Relaxed crystal structures

BeB2CN4 (I-42m), relaxed in HSE06:
{"group": "I-42m", "cell": {"a": 3.655, "c": 7.07}, "sites": [["Be", "2a", 0, 0, 0], ["B", "4d", 0, 0.5, 0.25], ["C", "2b", 0, 0, 0.5], ["N", "8i", 0.2275, 0.2275, 0.374]]}

GeSi3C4 (I-42m), relaxed in HSE06:
{"group": "I-42m", "cell": {"a": 4.402, "c": 8.797}, "sites": [["Si", "2a", 0, 0, 0], ["Si", "4d", 0, 0.5, 0.25], ["Ge", "2b", 0, 0, 0.5], ["C", "8i", 0.2587, 0.2587, 0.3716]]}

AlSi2C4P (I-42m), relaxed in HSE06:
{"group": "I-42m", "cell": {"a": 4.396, "c": 8.57}, "sites": [["Al", "2a", 0, 0, 0], ["Si", "4d", 0, 0.5, 0.25], ["P", "2b", 0, 0, 0.5], ["C", "8i", 0.2293, 0.2293, 0.3741]]}

B4AsP3 (I-42m), relaxed in HSE06:
{"group": "I-42m", "cell": {"a": 4.584, "c": 9.165}, "sites": [["P", "2a", 0, 0, 0], ["P", "4d", 0, 0.5, 0.25], ["As", "2b", 0, 0, 0.5], ["B", "8i", 0.259, 0.259, 0.3719]]}

Be2AlPN4 (I-42m), relaxed in HSE06:
{"group": "I-42m", "cell": {"a": 4.117, "c": 7.848}, "sites": [["Al", "2a", 0, 0, 0], ["Be", "4d", 0, 0.5, 0.25], ["P", "2b", 0, 0, 0.5], ["N", "8i", 0.2274, 0.2274, 0.3748]]}

Be2AlPN4 (P-4m2), relaxed in HSE06:
{"group": "P-4m2", "cell": {"a": 2.862, "c": 8.214}, "sites": [["Al", "1a", 0, 0, 0], ["P", "1d", 0, 0, 0.5], ["Be", "2f", 0.5, 0.5, 0.2357], ["N", "2g", 0, 0.5, 0.1429], ["N", "2g", 0, 0.5, 0.6074]]}

Ga3AlN4 (I-42m), relaxed in HSE06:
{"group": "I-42m", "cell": {"a": 4.465, "c": 8.926}, "sites": [["Ga", "2a", 0, 0, 0], ["Ga", "4d", 0, 0.5, 0.25], ["Al", "2b", 0, 0, 0.5], ["N", "8i", 0.244, 0.244, 0.3776]]}

Be2AlPN4 (Pc), relaxed in HSE06:
{"group": "Pn", "cell": {"a": 5.739, "b": 5.004, "c": 4.662, "beta": 90.11}, "sites": [["P", "2a", 0, 0.835, 0], ["Be", "2a", 0.5001, 0.8448, 0.0001], ["Al", "2a", 0.2488, 0.3367, -0.0056], ["Be", "2a", 0.7506, 0.3206, -0.0009], ["N", "2a", 0.0101, 0.834, 0.3534], ["N", "2a", 0.4899, 0.8581, 0.3772], ["N", "2a", 0.2639, 0.3315, 0.3984], ["N", "2a", 0.7373, 0.31, 0.3758]]}

Be2AlPN4 (I-4), relaxed in HSE06:
{"group": "I-4", "cell": {"a": 4.051, "c": 8.147}, "sites": [["Be", "2a", 0, 0, 0], ["P", "2b", 0, 0, 0.5], ["Be", "2c", 0, 0.5, 0.25], ["Al", "2d", 0, 0.5, 0.75], ["N", "8g", 0.2252, 0.2462, 0.3832]]}

Be2AlPN4 (Pmn21), relaxed in HSE06:
{"group": "Pmn2_1", "cell": {"a": 5.809, "b": 4.928, "c": 4.656}, "sites": [["P", "2a", 0, 0.8203, 0], ["Al", "2a", 0, 0.1667, 0.4935], ["Be", "4b", 0.2506, 0.3325, -0.0017], ["N", "2a", 0, 0.8101, 0.3541], ["N", "2a", 0, 0.1425, 0.8987], ["N", "4b", 0.2714, 0.3357, 0.3751]]}
